Relaxed surfaces of IrCu3 (I4132)

Miller indices refer to the conventional cell with roughly a = 7.3 Å. A slab's termination, or an adsorbate's site, needn't be the most stable one. Unless it was free, the lattice is the bulk crystal's, which may come from another functional.

A (111) slab (60 Cu and 20 Ir atoms), relaxed in r2SCAN:
80
Lattice="10.3605 0 0 5.1802 8.9724 0 0 0 22.8553" pbc="T T F"
Cu 2.611 1.523 7.202
Cu 5.17 1.491 7.212
Cu 7.736 1.5 7.202
Cu 10.365 1.523 7.161
Cu 3.886 3.749 7.212
Cu 6.484 3.732 7.212
Cu 11.707 3.739 7.172
Cu 5.194 5.949 7.202
Cu 7.745 5.937 7.172
Ir 10.36 5.982 7.233
Cu 6.496 8.207 7.161
Cu 14.22 8.215 7.161
Cu 11.629 8.269 7.172
Ir 9.114 3.762 7.316
Ir 12.906 6.013 7.316
Ir 9.061 8.171 7.316
Ir 0 0 9.293
Ir 2.566 0.015 9.312
Cu 5.227 0.005 9.342
Cu 6.445 2.243 9.256
Ir 9.065 2.215 9.312
Cu 3.9 2.27 9.256
Cu 11.682 2.299 9.294
Cu 2.571 4.443 9.342
Cu 5.196 4.46 9.256
Cu 7.743 4.525 9.342
Ir 3.91 6.743 9.312
Cu 6.51 6.679 9.294
Cu 12.889 8.967 9.294
Cu 10.398 4.505 9.39
Cu 9.063 6.688 9.39
Cu 11.621 6.752 9.39
Ir 3.875 0.731 11.428
Cu 6.492 0.718 11.428
Cu 2.556 2.991 11.428
Ir 5.18 2.991 11.428
Ir 7.79 2.991 11.428
Cu 10.407 2.991 11.428
Cu 11.623 5.201 11.404
Ir 3.875 5.251 11.428
Cu 6.492 5.264 11.428
Cu 9.053 5.279 11.404
Cu 7.747 7.436 11.428
Cu 10.405 7.465 11.404
Cu 12.927 7.518 11.428
Cu 9.053 0.703 11.451
Cu 1.262 0.78 11.451
Cu 5.225 7.489 11.451
Cu 2.571 1.538 13.513
Cu 7.743 1.457 13.513
Cu 10.398 1.477 13.465
Ir 9.065 3.767 13.543
Cu 5.227 5.977 13.513
Ir 12.926 5.967 13.543
Cu 6.44 8.202 13.465
Ir 9.09 8.211 13.543
Cu 14.243 8.266 13.465
Cu 5.196 1.522 13.6
Cu 3.9 3.712 13.6
Cu 6.445 3.739 13.6
Cu 11.682 3.683 13.561
Cu 7.709 5.987 13.561
Ir 10.36 5.982 13.562
Cu 11.691 8.275 13.561
Ir 9.114 2.22 15.54
Ir 14.241 6.783 15.54
Ir 7.726 8.942 15.54
Ir 0 0 15.622
Cu 3.886 2.232 15.643
Cu 6.484 2.249 15.643
Cu 5.17 4.491 15.643
Cu 5.194 0.032 15.653
Cu 7.745 0.045 15.684
Cu 1.346 2.242 15.684
Cu 2.611 4.458 15.653
Cu 7.736 4.482 15.653
Cu 10.365 4.459 15.694
Cu 6.449 6.685 15.684
Cu 9.039 6.739 15.694
Cu 11.677 6.747 15.694

A (111) slab with H2O added as an adsorbate (60 Cu, 2 H, 20 Ir and 1 O atoms), relaxed in r2SCAN with the first 48 atoms held:
83
Lattice="10.3605 0 0 5.1802 8.9724 0 0 0 22.8553" pbc="T T F"
Cu 10.365 1.523 5.911
Cu 11.707 3.739 5.922
Cu 7.745 5.937 5.922
Cu 6.496 8.207 5.911
Cu 14.22 8.215 5.911
Cu 11.629 8.269 5.922
Cu 2.611 1.523 5.952
Cu 5.17 1.491 5.962
Cu 7.736 1.5 5.952
Cu 3.886 3.749 5.962
Cu 6.484 3.732 5.962
Cu 5.194 5.949 5.952
Ir 10.36 5.982 5.983
Ir 9.114 3.762 6.066
Ir 12.906 6.013 6.066
Ir 9.061 8.171 6.066
Ir 0 0 8.043
Cu 6.445 2.243 8.006
Cu 3.9 2.27 8.006
Cu 11.682 2.299 8.044
Cu 5.196 4.46 8.006
Cu 6.51 6.679 8.044
Cu 12.889 8.967 8.044
Ir 2.566 0.015 8.062
Cu 5.227 0.005 8.092
Ir 9.065 2.215 8.062
Cu 2.571 4.443 8.092
Cu 7.743 4.525 8.092
Cu 10.398 4.505 8.14
Ir 3.91 6.743 8.062
Cu 9.063 6.688 8.14
Cu 11.621 6.752 8.14
Ir 3.875 0.731 10.178
Cu 6.492 0.718 10.178
Cu 9.053 0.703 10.201
Cu 1.262 0.78 10.201
Cu 2.556 2.991 10.178
Ir 5.18 2.991 10.178
Ir 7.79 2.991 10.178
Cu 10.407 2.991 10.178
Cu 11.623 5.201 10.154
Ir 3.875 5.251 10.178
Cu 6.492 5.264 10.178
Cu 9.053 5.279 10.154
Cu 7.747 7.436 10.178
Cu 5.225 7.489 10.201
Cu 10.405 7.465 10.154
Cu 12.927 7.518 10.178
Cu 10.394 1.477 12.212
Cu 6.437 8.201 12.217
Cu 14.24 8.266 12.217
Cu 2.569 1.539 12.257
Cu 5.192 1.521 12.349
Cu 7.734 1.454 12.253
Cu 3.901 3.709 12.339
Cu 6.448 3.735 12.344
Cu 11.677 3.687 12.32
Ir 9.076 3.773 12.309
Cu 5.226 5.975 12.263
Cu 7.706 5.986 12.309
Ir 10.358 5.979 12.328
Ir 12.924 5.969 12.291
Ir 9.088 8.211 12.291
Cu 11.687 8.278 12.303
Ir 9.09 2.195 14.28
Ir 14.244 6.779 14.291
Ir 7.719 8.947 14.289
Cu 5.186 0.034 14.403
Cu 7.736 0.037 14.441
Cu 1.335 2.235 14.401
Cu 3.877 2.232 14.392
Cu 6.473 2.243 14.395
Cu 2.632 4.453 14.374
Cu 5.167 4.486 14.394
Cu 7.708 4.474 14.391
Cu 6.446 6.685 14.435
Cu 9.021 6.755 14.438
Cu 11.684 6.774 14.427
Ir 15.534 8.971 14.38
Cu 10.329 4.482 14.519
O 10.539 4.554 16.674
H 10.24 3.66 16.895
H 11.468 4.593 16.937

A (111) slab with H2O added as an adsorbate (60 Cu, 2 H, 20 Ir and 1 O atoms), relaxed in r2SCAN with the first 48 atoms held:
83
Lattice="10.3605 0 0 5.1802 8.9724 0 0 0 22.8553" pbc="T T F"
Cu 10.365 1.523 5.911
Cu 11.707 3.739 5.922
Cu 7.745 5.937 5.922
Cu 6.496 8.207 5.911
Cu 14.22 8.215 5.911
Cu 11.629 8.269 5.922
Cu 2.611 1.523 5.952
Cu 5.17 1.491 5.962
Cu 7.736 1.5 5.952
Cu 3.886 3.749 5.962
Cu 6.484 3.732 5.962
Cu 5.194 5.949 5.952
Ir 10.36 5.982 5.983
Ir 9.114 3.762 6.066
Ir 12.906 6.013 6.066
Ir 9.061 8.171 6.066
Ir 0 0 8.043
Cu 6.445 2.243 8.006
Cu 3.9 2.27 8.006
Cu 11.682 2.299 8.044
Cu 5.196 4.46 8.006
Cu 6.51 6.679 8.044
Cu 12.889 8.967 8.044
Ir 2.566 0.015 8.062
Cu 5.227 0.005 8.092
Ir 9.065 2.215 8.062
Cu 2.571 4.443 8.092
Cu 7.743 4.525 8.092
Cu 10.398 4.505 8.14
Ir 3.91 6.743 8.062
Cu 9.063 6.688 8.14
Cu 11.621 6.752 8.14
Ir 3.875 0.731 10.178
Cu 6.492 0.718 10.178
Cu 9.053 0.703 10.201
Cu 1.262 0.78 10.201
Cu 2.556 2.991 10.178
Ir 5.18 2.991 10.178
Ir 7.79 2.991 10.178
Cu 10.407 2.991 10.178
Cu 11.623 5.201 10.154
Ir 3.875 5.251 10.178
Cu 6.492 5.264 10.178
Cu 9.053 5.279 10.154
Cu 7.747 7.436 10.178
Cu 5.225 7.489 10.201
Cu 10.405 7.465 10.154
Cu 12.927 7.518 10.178
Cu 6.444 8.21 12.201
Cu 14.245 8.262 12.209
Cu 2.558 1.538 12.256
Cu 5.198 1.52 12.34
Cu 7.763 1.465 12.28
Cu 10.366 1.486 12.25
Cu 3.896 3.707 12.348
Cu 6.443 3.746 12.34
Ir 9.061 3.749 12.3
Cu 11.672 3.687 12.304
Cu 5.228 5.979 12.263
Cu 7.71 5.992 12.301
Ir 10.353 5.989 12.305
Ir 12.929 5.958 12.289
Ir 9.091 8.217 12.294
Cu 11.693 8.277 12.294
Ir 14.236 6.788 14.289
Ir 7.731 8.948 14.289
Cu 5.203 0.039 14.396
Cu 7.75 0.049 14.39
Cu 1.344 2.245 14.409
Cu 3.88 2.231 14.388
Cu 6.458 2.265 14.374
Ir 9.092 2.285 14.373
Cu 2.605 4.461 14.401
Cu 5.162 4.498 14.388
Cu 7.721 4.511 14.388
Cu 10.376 4.494 14.434
Cu 6.45 6.687 14.432
Cu 9.042 6.747 14.443
Cu 11.677 6.757 14.437
Ir 5.201 8.941 14.366
H 9.704 1.173 16.685
O 9.164 1.984 16.69
H 8.276 1.69 16.929

A (111) slab with NH3 added as an adsorbate (60 Cu, 3 H, 20 Ir and 1 N atoms), relaxed in r2SCAN with the first 48 atoms held:
84
Lattice="10.3605 0 0 5.1802 8.9724 0 0 0 22.8553" pbc="T T F"
Cu 10.365 1.523 5.911
Cu 11.707 3.739 5.922
Cu 7.745 5.937 5.922
Cu 6.496 8.207 5.911
Cu 14.22 8.215 5.911
Cu 11.629 8.269 5.922
Cu 2.611 1.523 5.952
Cu 5.17 1.491 5.962
Cu 7.736 1.5 5.952
Cu 3.886 3.749 5.962
Cu 6.484 3.732 5.962
Cu 5.194 5.949 5.952
Ir 10.36 5.982 5.983
Ir 9.114 3.762 6.066
Ir 12.906 6.013 6.066
Ir 9.061 8.171 6.066
Ir 0 0 8.043
Cu 6.445 2.243 8.006
Cu 3.9 2.27 8.006
Cu 11.682 2.299 8.044
Cu 5.196 4.46 8.006
Cu 6.51 6.679 8.044
Cu 12.889 8.967 8.044
Ir 2.566 0.015 8.062
Cu 5.227 0.005 8.092
Ir 9.065 2.215 8.062
Cu 2.571 4.443 8.092
Cu 7.743 4.525 8.092
Cu 10.398 4.505 8.14
Ir 3.91 6.743 8.062
Cu 9.063 6.688 8.14
Cu 11.621 6.752 8.14
Ir 3.875 0.731 10.178
Cu 6.492 0.718 10.178
Cu 9.053 0.703 10.201
Cu 1.262 0.78 10.201
Cu 2.556 2.991 10.178
Ir 5.18 2.991 10.178
Ir 7.79 2.991 10.178
Cu 10.407 2.991 10.178
Cu 11.623 5.201 10.154
Ir 3.875 5.251 10.178
Cu 6.492 5.264 10.178
Cu 9.053 5.279 10.154
Cu 7.747 7.436 10.178
Cu 5.225 7.489 10.201
Cu 10.405 7.465 10.154
Cu 12.927 7.518 10.178
Cu 6.441 8.211 12.203
Cu 14.246 8.263 12.21
Cu 2.557 1.538 12.255
Cu 5.2 1.519 12.337
Cu 7.772 1.468 12.289
Cu 10.361 1.492 12.262
Cu 3.895 3.706 12.349
Cu 6.444 3.746 12.337
Ir 9.056 3.745 12.288
Cu 11.668 3.688 12.299
Cu 5.23 5.977 12.263
Cu 7.711 5.995 12.299
Ir 10.356 5.993 12.305
Ir 12.933 5.956 12.287
Ir 9.091 8.218 12.293
Cu 11.696 8.278 12.294
Ir 14.236 6.782 14.291
Ir 7.734 8.946 14.29
Cu 5.205 0.038 14.394
Cu 7.751 0.044 14.387
Cu 1.35 2.245 14.403
Cu 3.882 2.231 14.389
Cu 6.456 2.266 14.364
Ir 9.098 2.282 14.423
Cu 2.604 4.458 14.401
Cu 5.164 4.495 14.39
Cu 7.725 4.513 14.375
Cu 10.38 4.494 14.419
Cu 6.455 6.681 14.433
Cu 9.045 6.745 14.442
Cu 11.678 6.753 14.436
Ir 5.205 8.932 14.366
N 9.084 2.068 16.59
H 9.27 1.101 16.838
H 8.19 2.346 16.978
H 9.809 2.648 16.994

A (111) slab with NH3 added as an adsorbate (60 Cu, 3 H, 20 Ir and 1 N atoms), relaxed in r2SCAN with the first 48 atoms held:
84
Lattice="10.3605 0 0 5.1802 8.9724 0 0 0 22.8553" pbc="T T F"
Cu 10.365 1.523 5.911
Cu 11.707 3.739 5.922
Cu 7.745 5.937 5.922
Cu 6.496 8.207 5.911
Cu 14.22 8.215 5.911
Cu 11.629 8.269 5.922
Cu 2.611 1.523 5.952
Cu 5.17 1.491 5.962
Cu 7.736 1.5 5.952
Cu 3.886 3.749 5.962
Cu 6.484 3.732 5.962
Cu 5.194 5.949 5.952
Ir 10.36 5.982 5.983
Ir 9.114 3.762 6.066
Ir 12.906 6.013 6.066
Ir 9.061 8.171 6.066
Ir 0 0 8.043
Cu 6.445 2.243 8.006
Cu 3.9 2.27 8.006
Cu 11.682 2.299 8.044
Cu 5.196 4.46 8.006
Cu 6.51 6.679 8.044
Cu 12.889 8.967 8.044
Ir 2.566 0.015 8.062
Cu 5.227 0.005 8.092
Ir 9.065 2.215 8.062
Cu 2.571 4.443 8.092
Cu 7.743 4.525 8.092
Cu 10.398 4.505 8.14
Ir 3.91 6.743 8.062
Cu 9.063 6.688 8.14
Cu 11.621 6.752 8.14
Ir 3.875 0.731 10.178
Cu 6.492 0.718 10.178
Cu 9.053 0.703 10.201
Cu 1.262 0.78 10.201
Cu 2.556 2.991 10.178
Ir 5.18 2.991 10.178
Ir 7.79 2.991 10.178
Cu 10.407 2.991 10.178
Cu 11.623 5.201 10.154
Ir 3.875 5.251 10.178
Cu 6.492 5.264 10.178
Cu 9.053 5.279 10.154
Cu 7.747 7.436 10.178
Cu 5.225 7.489 10.201
Cu 10.405 7.465 10.154
Cu 12.927 7.518 10.178
Cu 10.392 1.478 12.212
Cu 6.436 8.2 12.217
Cu 14.24 8.267 12.217
Cu 2.569 1.537 12.256
Cu 5.192 1.521 12.348
Cu 7.734 1.455 12.252
Cu 3.902 3.709 12.338
Cu 6.451 3.734 12.341
Cu 11.678 3.69 12.327
Ir 9.086 3.777 12.319
Cu 5.226 5.974 12.263
Cu 7.706 5.985 12.305
Ir 10.357 5.976 12.33
Ir 12.922 5.97 12.292
Ir 9.088 8.212 12.289
Cu 11.687 8.28 12.299
Ir 9.082 2.191 14.277
Ir 14.246 6.781 14.29
Ir 7.717 8.947 14.291
Cu 5.183 0.033 14.405
Cu 7.732 0.037 14.444
Cu 1.332 2.235 14.39
Cu 3.875 2.23 14.39
Cu 6.468 2.243 14.395
Cu 2.638 4.453 14.369
Cu 5.167 4.486 14.394
Cu 7.699 4.476 14.387
Cu 6.445 6.684 14.439
Cu 9.012 6.756 14.427
Cu 11.682 6.787 14.418
Ir 15.534 8.971 14.382
Cu 10.316 4.5 14.579
N 10.573 4.623 16.629
H 11.481 4.96 16.93
H 10.451 3.679 16.982
H 9.864 5.21 17.057
